Relaxed structures from a DFT study of an adlayer of EtCp on Ni/Si-terminated NiSi(111)

They can include metastable forms and reference structures, such as a clean host or a free molecule. Learned potentials proposed many of the starting structures, and made any amorphous part.

A slab (C28H36Ni42Si48), relaxed in rev-vdW-DF2 with the first 51 atoms held:
154
Lattice="12.2077 0 0 -3.6401 9.4845 0 0 0 27.5" pbc="T T F"
Si 10.925 0.632 6
Si 5.643 3.794 6
Si 0.36 6.955 6
Ni 10.224 2.833 6.214
Ni 4.942 5.995 6.214
Ni -0.341 9.156 6.214
Si 5.426 0.475 6.349
Si 0.144 3.637 6.349
Si 7.069 6.798 6.349
Si 1.746 1.488 6.425
Si 8.671 4.65 6.425
Si 3.389 7.811 6.425
Ni 3.874 2.291 6.56
Ni -1.409 5.453 6.56
Ni 5.516 8.614 6.56
Si 8.455 1.331 6.774
Si 3.172 4.492 6.774
Si -2.11 7.654 6.774
Ni 6.365 2.25 7.511
Ni 1.083 5.412 7.511
Ni 8.008 8.573 7.511
Ni -0.119 1.743 7.78
Ni 6.806 4.905 7.78
Ni 1.523 8.066 7.78
Si 9.998 2.662 8.517
Si 4.716 5.824 8.517
Si -0.567 8.985 8.517
Ni 2.372 1.702 8.731
Ni 9.297 4.863 8.731
Ni 4.015 8.025 8.731
Si 6.102 0.357 8.942
Si 4.499 2.505 8.866
Si 0.82 3.518 8.942
Si -0.783 5.667 8.866
Si 7.745 6.68 8.942
Si 6.142 8.828 8.866
Ni 8.229 1.16 9.077
Ni 2.947 4.321 9.077
Ni -2.336 7.483 9.077
Si 0.603 0.2 9.291
Si 7.528 3.361 9.291
Si 2.246 6.522 9.291
Ni 10.721 1.119 10.028
Ni 5.438 4.28 10.028
Ni 0.156 7.441 10.028
Ni 4.236 0.612 10.296
Ni -1.046 3.773 10.296
Ni 5.879 6.934 10.296
Si 2.147 1.531 11.033
Si 9.072 4.692 11.033
Si 3.789 7.854 11.033
Ni 6.717 0.588 11.296
Ni 8.346 6.906 11.252
Si 8.861 1.326 11.419
Si 5.174 2.388 11.446
Ni 1.417 3.744 11.356
Si -0.113 5.552 11.372
Si -1.716 7.656 11.409
Si 6.833 8.71 11.442
Si 3.576 4.488 11.474
Ni 0.433 0.008 11.557
Ni 7.346 3.165 11.567
Ni 2.061 6.325 11.582
Si -0.305 2.211 11.722
Si 6.621 5.392 11.723
Si 1.371 8.553 11.724
Ni 9.759 3.078 12.577
Ni -0.786 9.387 12.557
Ni 4.451 6.248 12.704
Ni -2.024 5.768 12.754
Ni 4.983 8.944 12.849
Ni 3.283 2.57 12.879
Ni 0.452 5.637 13.516
Ni 5.899 2.412 13.617
Si 8.211 6.616 13.642
Ni 7.558 8.874 13.605
Si 6.586 0.181 13.704
Ni 1.165 8.123 13.845
Ni -0.483 1.96 13.887
Ni 6.435 5.101 13.874
Si 1.104 0.436 13.98
Si 7.954 3.497 13.964
Si 2.546 6.38 14.025
Si -0.98 7.355 14.04
Si 9.661 1.095 14.099
Si 1.346 3.447 14.078
Si 4.438 4.115 14.092
Si 4.206 0.883 14.21
Si -1.175 4.17 14.189
Si 5.863 7.358 14.262
C 8.78 3.255 15.689
C 2.735 5.416 15.725
C -1.732 9.477 15.67
C -1.569 7.952 15.82
C 3.343 0.532 15.906
C 9.203 1.781 15.927
C 10.084 4.072 15.901
C 1.74 4.248 15.906
C 4.071 4.693 15.93
H 6.088 8.805 16.03
H -2.5 7.443 16.111
H 0.743 4.591 16.194
H 9.874 5.097 16.246
H 4.909 5.342 16.219
C 5.73 7.765 16.171
H 8.375 1.172 16.326
H 3.288 1.502 16.394
H 1.247 0.382 16.47
H 8.046 3.557 16.462
H 2.574 6.161 16.528
H 3.548 8.267 16.573
H 5.362 2.235 16.838
H 7.729 6.877 16.831
C -0.43 7.835 16.803
C 0.314 8.961 16.774
C 10.38 1.935 16.878
C 10.818 3.21 16.874
C 2.418 3.397 16.907
C 3.76 3.614 16.914
C 4.463 7.8 16.944
H -0.298 5.734 17.077
C 6.683 7.063 17.073
H 1.235 9.114 17.34
H 7.482 9.43 17.301
H 1.904 2.623 17.485
H -0.559 3.557 17.491
C 4.79 2.783 17.619
C -0.245 6.65 17.686
C 10.934 0.903 17.812
H 6.388 4.238 17.91
H 0.756 6.673 18.147
H -0.294 1.256 18.177
H 4.275 2.017 18.223
C 6.041 6.767 18.234
C 4.654 7.203 18.16
H -2.332 6.532 18.351
C 5.797 3.525 18.497
H 9 0.376 18.679
C -1.319 6.567 18.782
H 2.842 6.329 18.881
C 10.003 0.674 19.012
H 6.492 2.808 18.963
H 2.576 8.881 18.993
H 6.481 6.282 19.106
H 5.291 4.084 19.298
C 3.645 6.991 19.255
H -1.186 5.662 19.394
H -1.268 7.445 19.443
H 9.911 1.598 19.602
H 6.748 9.36 19.665
C 3.027 8.285 19.8
H 4.122 6.44 20.082
H 3.788 8.911 20.287
H 2.239 8.067 20.537

A slab (C28H36Ni42Si48), relaxed in rev-vdW-DF2 with the first 51 atoms held:
154
Lattice="12.2077 0 0 -3.6401 9.4845 0 0 0 27.5" pbc="T T F"
Si 10.925 0.632 6
Si 5.643 3.794 6
Si 0.36 6.955 6
Ni 10.224 2.833 6.214
Ni 4.942 5.995 6.214
Ni -0.341 9.156 6.214
Si 5.426 0.475 6.349
Si 0.144 3.637 6.349
Si 7.069 6.798 6.349
Si 1.746 1.488 6.425
Si 8.671 4.65 6.425
Si 3.389 7.811 6.425
Ni 3.874 2.291 6.56
Ni -1.409 5.453 6.56
Ni 5.516 8.614 6.56
Si 8.455 1.331 6.774
Si 3.172 4.492 6.774
Si -2.11 7.654 6.774
Ni 6.365 2.25 7.511
Ni 1.083 5.412 7.511
Ni 8.008 8.573 7.511
Ni -0.119 1.743 7.78
Ni 6.806 4.905 7.78
Ni 1.523 8.066 7.78
Si 9.998 2.662 8.517
Si 4.716 5.824 8.517
Si -0.567 8.985 8.517
Ni 2.372 1.702 8.731
Ni 9.297 4.863 8.731
Ni 4.015 8.025 8.731
Si 6.102 0.357 8.942
Si 4.499 2.505 8.866
Si 0.82 3.518 8.942
Si -0.783 5.667 8.866
Si 7.745 6.68 8.942
Si 6.142 8.828 8.866
Ni 8.229 1.16 9.077
Ni 2.947 4.321 9.077
Ni -2.336 7.483 9.077
Si 0.603 0.2 9.291
Si 7.528 3.361 9.291
Si 2.246 6.522 9.291
Ni 10.721 1.119 10.028
Ni 5.438 4.28 10.028
Ni 0.156 7.441 10.028
Ni 4.236 0.612 10.296
Ni -1.046 3.773 10.296
Ni 5.879 6.934 10.296
Si 2.147 1.531 11.033
Si 9.072 4.692 11.033
Si 3.789 7.854 11.033
Ni 6.709 0.58 11.263
Ni 1.442 3.745 11.265
Ni 8.349 6.909 11.257
Si 8.846 1.332 11.424
Si 3.592 4.518 11.432
Si -0.111 5.551 11.431
Si -1.716 7.667 11.414
Si 5.179 2.384 11.46
Ni 2.045 6.312 11.544
Si 6.822 8.712 11.457
Ni 0.418 0.018 11.563
Ni 7.331 3.18 11.581
Si -0.287 2.233 11.715
Si 6.62 5.405 11.734
Si 1.364 8.541 11.784
Ni 9.739 3.088 12.584
Ni -0.803 9.416 12.595
Ni 4.436 6.267 12.682
Ni 3.288 2.641 12.833
Ni -2.012 5.752 12.803
Ni 4.953 8.949 12.849
Ni 0.481 5.628 13.629
Si 8.166 6.57 13.641
Ni 7.524 8.849 13.636
Si 6.557 0.296 13.665
Ni 5.829 2.525 13.657
Si 1.257 3.41 13.662
Ni -0.526 1.924 13.852
Ni 6.34 5.077 13.864
Si 2.54 6.501 13.874
Si 1.053 0.396 14.016
Si 7.933 3.548 13.977
Si -1.005 7.412 14.003
Ni 1.14 8.238 13.961
Si 9.609 1.087 14.116
Si 4.146 1.037 14.214
Si -1.182 4.14 14.229
Si 4.237 4.217 14.237
Si 5.823 7.323 14.254
C 1.92 0.066 15.72
C 8.773 3.276 15.702
C -1.469 8.023 15.809
C 3.321 0.717 15.923
C 9.102 1.777 15.911
C 10.124 4.003 15.941
H 6.032 8.666 16.068
C 4.017 4.39 16.178
H 4.117 5.499 16.238
H -2.308 7.46 16.246
C 5.626 7.638 16.155
H 8.239 1.206 16.296
H 9.978 5.02 16.344
H 0.116 5.797 16.43
H 1.241 0.403 16.524
H 3.268 1.643 16.509
H 8.07 3.606 16.489
C -0.154 7.904 16.535
H 3.464 8.271 16.501
H 6.191 3.854 16.578
C 0.483 9.104 16.558
H 1.816 4.322 16.792
C 10.278 1.827 16.864
C 10.827 3.061 16.87
C 5.163 3.784 16.916
H 7.536 6.602 16.863
C 4.336 7.742 16.887
C 2.84 4.03 17.022
H 1.466 9.279 17.006
H 7.584 9.412 16.972
C 0.319 6.623 17.138
C 6.503 6.875 17.084
H 1.413 6.648 17.265
H -0.498 3.349 17.445
C 10.728 0.644 17.656
H 9.841 0.11 18.042
C 4.715 3.215 18.063
C 4.468 7.169 18.123
C 3.27 3.393 18.154
C 5.813 6.615 18.226
H 0.409 1.39 18.419
H -1.456 6.268 18.379
C -0.361 6.332 18.484
C 11.684 0.955 18.799
H 5.333 2.721 18.814
H -0.006 5.379 18.904
H 2.519 7.596 18.882
H 2.585 0.814 18.973
H 1.397 3.108 19.144
H 6.19 6.066 19.09
H -0.142 7.129 19.212
C 3.461 7.143 19.231
H 11.943 0.036 19.345
C 2.47 2.97 19.348
H 11.242 1.669 19.511
H 3.228 6.095 19.493
C 2.755 1.528 19.793
H 3.8 1.414 20.116
H 2.706 3.648 20.192
H 4.154 8.942 20.253
C 3.948 7.886 20.483
H 2.11 1.24 20.636
H 4.876 7.444 20.875
H 3.193 7.849 21.282

A slab (C35H45Ni42Si48), relaxed in rev-vdW-DF2 with the first 51 atoms held:
170
Lattice="12.2077 0 0 -3.6401 9.4845 0 0 0 27.5" pbc="T T F"
Si 10.925 0.632 6
Si 5.643 3.794 6
Si 0.36 6.955 6
Ni 10.224 2.833 6.214
Ni 4.942 5.995 6.214
Ni -0.341 9.156 6.214
Si 5.426 0.475 6.349
Si 0.144 3.637 6.349
Si 7.069 6.798 6.349
Si 1.746 1.488 6.425
Si 8.671 4.65 6.425
Si 3.389 7.811 6.425
Ni 3.874 2.291 6.56
Ni -1.409 5.453 6.56
Ni 5.516 8.614 6.56
Si 8.455 1.331 6.774
Si 3.172 4.492 6.774
Si -2.11 7.654 6.774
Ni 6.365 2.25 7.511
Ni 1.083 5.412 7.511
Ni 8.008 8.573 7.511
Ni -0.119 1.743 7.78
Ni 6.806 4.905 7.78
Ni 1.523 8.066 7.78
Si 9.998 2.662 8.517
Si 4.716 5.824 8.517
Si -0.567 8.985 8.517
Ni 2.372 1.702 8.731
Ni 9.297 4.863 8.731
Ni 4.015 8.025 8.731
Si 6.102 0.357 8.942
Si 4.499 2.505 8.866
Si 0.82 3.518 8.942
Si -0.783 5.667 8.866
Si 7.745 6.68 8.942
Si 6.142 8.828 8.866
Ni 8.229 1.16 9.077
Ni 2.947 4.321 9.077
Ni -2.336 7.483 9.077
Si 0.603 0.2 9.291
Si 7.528 3.361 9.291
Si 2.246 6.522 9.291
Ni 10.721 1.119 10.028
Ni 5.438 4.28 10.028
Ni 0.156 7.441 10.028
Ni 4.236 0.612 10.296
Ni -1.046 3.773 10.296
Ni 5.879 6.934 10.296
Si 2.147 1.531 11.033
Si 9.072 4.692 11.033
Si 3.789 7.854 11.033
Ni 6.738 0.569 11.24
Ni 8.377 6.9 11.217
Si 8.877 1.318 11.435
Si 5.233 2.381 11.362
Ni 1.423 3.749 11.395
Si -0.13 5.565 11.416
Si -1.689 7.711 11.443
Si 6.817 8.7 11.449
Ni 7.372 3.157 11.531
Si 3.576 4.52 11.457
Ni 0.411 0.007 11.563
Ni 2.042 6.341 11.595
Si -0.298 2.211 11.729
Si 1.34 8.562 11.739
Si 6.617 5.401 11.753
Ni 9.763 3.095 12.56
Ni 3.395 2.503 12.716
Ni 4.412 6.306 12.729
Ni -2.03 5.779 12.812
Ni -0.853 9.441 12.771
Ni 4.945 8.959 12.888
Ni 5.896 2.525 13.528
Si 6.56 0.255 13.602
Ni 0.414 5.672 13.595
Si 8.206 6.704 13.558
Ni 7.437 8.881 13.639
Si 1.155 3.444 13.838
Si 7.933 3.562 13.838
Ni -0.566 1.895 13.878
Si 4.405 4.226 13.878
Ni 6.42 5.187 13.936
Ni 1.099 8.243 13.888
Si 0.908 0.26 14.062
Si 2.472 6.514 14.076
Si -1.027 7.406 14.087
Si 9.579 1.091 14.19
Si -1.214 4.119 14.283
Si 5.81 7.392 14.321
Si 4.345 1.024 14.355
C 2.157 3.449 15.513
C 3.411 4.324 15.476
C 8.597 3.273 15.599
H 2.384 2.395 15.676
C 2.864 5.71 15.832
C 8.889 1.788 15.915
C 9.926 4.002 15.936
H 2.187 0.759 16.032
H 7.756 5.732 15.99
C -1.298 8.046 16.008
C -2.071 9.337 15.977
H 5.368 2.223 16.131
H 7.967 1.235 16.156
H 9.733 5.051 16.215
H -0.215 8.206 16.171
H 7.827 3.616 16.311
H 4.096 4.012 16.293
H 3.617 6.375 16.269
C 6.126 7.288 16.328
C 4.736 1.338 16.36
H 6.815 8.151 16.353
H 2.741 9.227 16.388
C 6.801 5.966 16.451
C 1.373 4.082 16.602
C 1.761 5.368 16.788
C 5.578 0.242 16.929
C -3.06 9.232 17.004
C 9.817 1.942 17.102
C 10.389 3.163 17.087
C -1.916 7.277 17.076
H -0.13 0.542 17.229
H 0.595 3.558 17.151
C 6.186 5.244 17.447
H -1.559 6.305 17.406
H 0.672 7.091 17.432
C 5.129 7.267 17.412
C 3.797 1.646 17.477
H 3.068 2.45 17.48
C -2.952 7.993 17.673
H 4.458 8.093 17.652
H 6.458 4.236 17.766
H -1.168 3.524 17.885
C 1.314 6.304 17.855
H 6.317 9.442 17.938
C 5.176 6.056 18.074
H 2.208 6.846 18.197
C 1.528 9.461 18.2
C 9.873 1.002 18.268
C 4.049 0.835 18.544
H 7.702 0.991 18.586
H 7.398 7.488 18.62
H 3.532 4.944 18.839
H -0.314 5.169 18.784
H 8.869 5.435 18.843
H 10.771 1.22 18.873
C 8.465 7.581 18.883
H 1.964 8.732 18.882
C 0.628 5.664 19.058
C 8.628 1.143 19.159
H 1.424 1.618 19.175
C 4.334 5.599 19.228
H 1.273 4.906 19.528
C 8.94 6.286 19.539
H 8.585 2.15 19.602
H 8.512 8.407 19.617
H 3.833 6.469 19.683
H 0.387 6.427 19.815
C 3.319 0.786 19.852
H 2.534 2.818 19.87
H 5.552 3.906 19.892
H -2.224 6.365 19.876
H 8.646 0.404 19.977
C 2.171 1.784 19.969
H -0.708 9.243 19.996
C 5.114 4.83 20.3
H 8.32 6.047 20.415
H 4.039 0.941 20.678
H 5.932 5.44 20.712
H 1.663 1.694 20.94
H 4.451 4.543 21.129

A slab (C35H45Ni42Si48), relaxed in rev-vdW-DF2 with the first 51 atoms held:
170
Lattice="12.2077 0 0 -3.6401 9.4845 0 0 0 27.5" pbc="T T F"
Si 10.925 0.632 6
Si 5.643 3.794 6
Si 0.36 6.955 6
Ni 10.224 2.833 6.214
Ni 4.942 5.995 6.214
Ni -0.341 9.156 6.214
Si 5.426 0.475 6.349
Si 0.144 3.637 6.349
Si 7.069 6.798 6.349
Si 1.746 1.488 6.425
Si 8.671 4.65 6.425
Si 3.389 7.811 6.425
Ni 3.874 2.291 6.56
Ni -1.409 5.453 6.56
Ni 5.516 8.614 6.56
Si 8.455 1.331 6.774
Si 3.172 4.492 6.774
Si -2.11 7.654 6.774
Ni 6.365 2.25 7.511
Ni 1.083 5.412 7.511
Ni 8.008 8.573 7.511
Ni -0.119 1.743 7.78
Ni 6.806 4.905 7.78
Ni 1.523 8.066 7.78
Si 9.998 2.662 8.517
Si 4.716 5.824 8.517
Si -0.567 8.985 8.517
Ni 2.372 1.702 8.731
Ni 9.297 4.863 8.731
Ni 4.015 8.025 8.731
Si 6.102 0.357 8.942
Si 4.499 2.505 8.866
Si 0.82 3.518 8.942
Si -0.783 5.667 8.866
Si 7.745 6.68 8.942
Si 6.142 8.828 8.866
Ni 8.229 1.16 9.077
Ni 2.947 4.321 9.077
Ni -2.336 7.483 9.077
Si 0.603 0.2 9.291
Si 7.528 3.361 9.291
Si 2.246 6.522 9.291
Ni 10.721 1.119 10.028
Ni 5.438 4.28 10.028
Ni 0.156 7.441 10.028
Ni 4.236 0.612 10.296
Ni -1.046 3.773 10.296
Ni 5.879 6.934 10.296
Si 2.147 1.531 11.033
Si 9.072 4.692 11.033
Si 3.789 7.854 11.033
Ni 8.381 6.913 11.236
Ni 6.71 0.554 11.286
Ni 1.438 3.745 11.341
Si 8.856 1.305 11.433
Si 5.219 2.377 11.388
Si -0.109 5.557 11.419
Si -1.678 7.742 11.435
Si 6.819 8.703 11.444
Ni 7.369 3.156 11.54
Si 3.586 4.512 11.475
Ni 0.411 0.026 11.564
Ni 2.047 6.333 11.587
Si -0.281 2.213 11.721
Si 6.623 5.401 11.729
Si 1.272 8.555 11.792
Ni 9.799 3.065 12.535
Ni 4.438 6.315 12.697
Ni 2.729 0.023 12.819
Ni 3.369 2.527 12.754
Ni -2.025 5.707 12.773
Ni 4.943 8.954 12.893
Ni 5.91 2.53 13.547
Ni 0.402 5.695 13.6
Si 8.222 6.67 13.573
Ni 7.447 8.851 13.631
Si 6.534 0.202 13.668
Si 1.225 3.448 13.826
Si 7.987 3.632 13.813
Ni -0.437 1.797 13.862
Si 4.395 4.23 13.919
Ni 6.413 5.185 13.906
Si -1.1 7.455 13.899
Si 2.493 6.62 13.973
Ni 1.015 8.281 13.967
Si 9.637 1.119 14.127
Si -1.143 4.038 14.247
Si 5.825 7.389 14.327
Si 0.892 0.006 14.396
Si 4.356 1.058 14.43
C 3.387 4.426 15.512
C 8.662 3.315 15.56
C 2.111 3.587 15.574
C 2.86 5.847 15.729
C 8.922 1.817 15.836
H 2.248 2.535 15.828
C 10.014 3.985 15.92
H 7.987 1.268 16.028
H 5.909 3.15 16.128
H -1.117 9.456 16.087
H 9.888 5.046 16.195
H 7.777 5.915 16.206
H 3.603 6.525 16.162
H 7.912 3.672 16.291
C 6.071 7.436 16.302
H 6.715 8.334 16.342
C -2.197 9.333 16.293
C 4.454 1.418 16.411
H 4.04 4.174 16.372
C 1.26 4.349 16.51
H -2.207 7.055 16.465
H 3.533 1.997 16.591
C 1.67 5.638 16.596
C 6.813 6.181 16.632
H 0.422 7.323 16.644
C 5.623 2.287 16.725
C -2.425 8.01 16.943
H 0.389 3.931 17.005
C 9.786 1.927 17.073
C 10.398 3.131 17.094
H 1.04 1.897 17.24
C 1.014 0.817 17.338
C 4.978 7.459 17.297
C 1.033 6.733 17.36
H 4.218 8.239 17.354
C 4.506 0.39 17.495
C 6.182 5.553 17.668
H 1.812 7.435 17.696
H 0.093 9.131 17.668
C 6.248 1.826 17.839
H -1.211 3.494 17.929
H 10.463 0.13 18.041
H 6.489 4.617 18.135
C 5.05 6.348 18.1
H 8.746 0.457 18.178
C 9.733 0.942 18.198
H -0.685 5.683 18.2
C -2.903 8.185 18.21
C 5.543 0.655 18.341
H 7.129 2.271 18.306
C 0.637 0.134 18.45
C 0.174 6.282 18.535
H 9.234 6.145 18.848
H 3.725 4.968 19.043
H -0.231 7.149 19.074
H 0.761 5.672 19.241
C 4.149 5.971 19.235
H 7.792 7.08 19.217
C 8.897 7.134 19.2
H 3.299 6.668 19.28
H 0.313 0.582 19.388
C 9.948 1.558 19.582
H 3.281 9.133 19.641
C 2.226 9.468 19.642
H 10.925 2.053 19.668
H 9.177 2.314 19.799
H 1.607 8.565 19.759
H 9.897 0.782 20.362
H 5.726 5.254 20.573
C 4.882 5.962 20.584
C -2.816 7.387 20.629
H -1.719 7.449 20.675
C 5.645 0.914 20.844
H 6.269 1.817 20.766
H 5.286 6.96 20.814
H 4.594 1.236 20.893
H 8.989 8.329 21.03
H 9.069 6.577 21.3
H 4.206 5.667 21.399
H 5.898 0.409 21.788

A slab (C35H45Ni42Si48), relaxed in rev-vdW-DF2 with the first 51 atoms held:
170
Lattice="12.2077 0 0 -3.6401 9.4845 0 0 0 27.5" pbc="T T F"
Si 10.925 0.632 6
Si 5.643 3.794 6
Si 0.36 6.955 6
Ni 10.224 2.833 6.214
Ni 4.942 5.995 6.214
Ni -0.341 9.156 6.214
Si 5.426 0.475 6.349
Si 0.144 3.637 6.349
Si 7.069 6.798 6.349
Si 1.746 1.488 6.425
Si 8.671 4.65 6.425
Si 3.389 7.811 6.425
Ni 3.874 2.291 6.56
Ni -1.409 5.453 6.56
Ni 5.516 8.614 6.56
Si 8.455 1.331 6.774
Si 3.172 4.492 6.774
Si -2.11 7.654 6.774
Ni 6.365 2.25 7.511
Ni 1.083 5.412 7.511
Ni 8.008 8.573 7.511
Ni -0.119 1.743 7.78
Ni 6.806 4.905 7.78
Ni 1.523 8.066 7.78
Si 9.998 2.662 8.517
Si 4.716 5.824 8.517
Si -0.567 8.985 8.517
Ni 2.372 1.702 8.731
Ni 9.297 4.863 8.731
Ni 4.015 8.025 8.731
Si 6.102 0.357 8.942
Si 4.499 2.505 8.866
Si 0.82 3.518 8.942
Si -0.783 5.667 8.866
Si 7.745 6.68 8.942
Si 6.142 8.828 8.866
Ni 8.229 1.16 9.077
Ni 2.947 4.321 9.077
Ni -2.336 7.483 9.077
Si 0.603 0.2 9.291
Si 7.528 3.361 9.291
Si 2.246 6.522 9.291
Ni 10.721 1.119 10.028
Ni 5.438 4.28 10.028
Ni 0.156 7.441 10.028
Ni 4.236 0.612 10.296
Ni -1.046 3.773 10.296
Ni 5.879 6.934 10.296
Si 2.147 1.531 11.033
Si 9.072 4.692 11.033
Si 3.789 7.854 11.033
Ni 6.738 0.569 11.236
Ni 8.377 6.9 11.219
Si 8.877 1.317 11.434
Si 5.231 2.381 11.362
Ni 1.422 3.749 11.397
Si -0.129 5.564 11.416
Si -1.69 7.712 11.44
Ni 7.371 3.156 11.53
Si 3.575 4.52 11.456
Si 6.819 8.7 11.45
Ni 0.412 0.009 11.565
Ni 2.043 6.341 11.595
Si -0.298 2.211 11.731
Si 1.342 8.562 11.735
Si 6.616 5.4 11.754
Ni 9.764 3.092 12.559
Ni 3.39 2.509 12.719
Ni 4.411 6.306 12.729
Ni -2.027 5.776 12.81
Ni -0.854 9.444 12.77
Ni 4.946 8.959 12.886
Ni 5.89 2.528 13.527
Si 6.56 0.262 13.597
Ni 0.417 5.668 13.596
Si 8.209 6.702 13.559
Ni 7.442 8.877 13.641
Si 7.931 3.552 13.837
Ni -0.56 1.89 13.88
Si 1.161 3.442 13.85
Si 4.4 4.231 13.883
Ni 6.422 5.184 13.938
Ni 1.104 8.244 13.882
Si 0.915 0.255 14.08
Si 2.474 6.513 14.08
Si -1.023 7.409 14.073
Si 9.585 1.084 14.19
Si 4.338 1.025 14.347
Si -1.214 4.113 14.282
Si 5.806 7.391 14.317
C 2.158 3.458 15.531
C 3.411 4.333 15.485
C 8.594 3.257 15.598
H 2.384 2.404 15.701
C 2.867 5.721 15.841
C 8.892 1.774 15.915
C 9.92 3.992 15.932
H 7.723 5.685 15.968
C -1.265 8.051 16.007
C -2.064 9.328 15.995
H 2.174 0.761 16.086
H 5.399 2.198 16.098
H 7.974 1.216 16.157
H 9.719 5.04 16.21
H -0.183 8.216 16.156
C 4.747 1.33 16.342
H 7.824 3.598 16.311
H 4.103 4.024 16.297
H 3.623 6.384 16.275
C 6.115 7.262 16.318
H 6.823 8.11 16.346
C 6.773 5.931 16.436
H 2.705 9.171 16.364
C 1.377 4.096 16.619
C 1.768 5.381 16.803
C 5.577 0.227 16.916
C -1.879 7.245 17.041
C -3.07 9.172 17.003
C 9.822 1.933 17.1
C 10.389 3.156 17.083
H -0.166 0.457 17.229
H 0.602 3.574 17.174
H -1.517 6.268 17.352
H 0.711 7.127 17.442
C 5.136 7.264 17.419
C 3.85 1.693 17.478
H 3.146 2.518 17.483
C 6.173 5.23 17.456
C -2.95 7.915 17.633
H 4.487 8.107 17.659
H 6.437 4.225 17.795
H -1.167 3.521 17.878
C 1.326 6.322 17.87
H 6.314 9.435 17.947
C 5.193 6.061 18.098
C 5.204 0.013 18.207
H 2.227 6.843 18.229
C 9.882 0.999 18.27
C 4.129 0.919 18.565
H 7.715 0.997 18.611
H 7.399 7.589 18.661
H -0.344 5.224 18.774
C 8.476 7.417 18.812
H 10.787 1.214 18.866
H 8.606 6.326 18.896
H 1.995 8.771 18.895
H 3.474 5.158 18.988
C 0.605 5.698 19.062
C 8.647 1.159 19.172
H 1.556 1.751 19.285
C 4.425 5.621 19.31
H 1.223 4.926 19.546
H 8.611 2.175 19.593
H 2.69 2.997 19.845
H 4.99 4.808 19.799
H 0.367 6.468 19.814
C 3.489 0.973 19.918
H 3.586 7.563 19.875
H 8.673 0.438 20.005
C 2.339 1.97 20.029
C 8.91 8.088 20.123
H -3.424 9.18 20.071
H -0.511 9.444 20.177
C 4.151 6.733 20.323
H -2.238 7.882 20.339
H 4.261 1.205 20.676
H 5.095 7.152 20.706
H 1.881 1.941 21.028
H 8.311 7.715 20.968
H 3.57 6.356 21.177
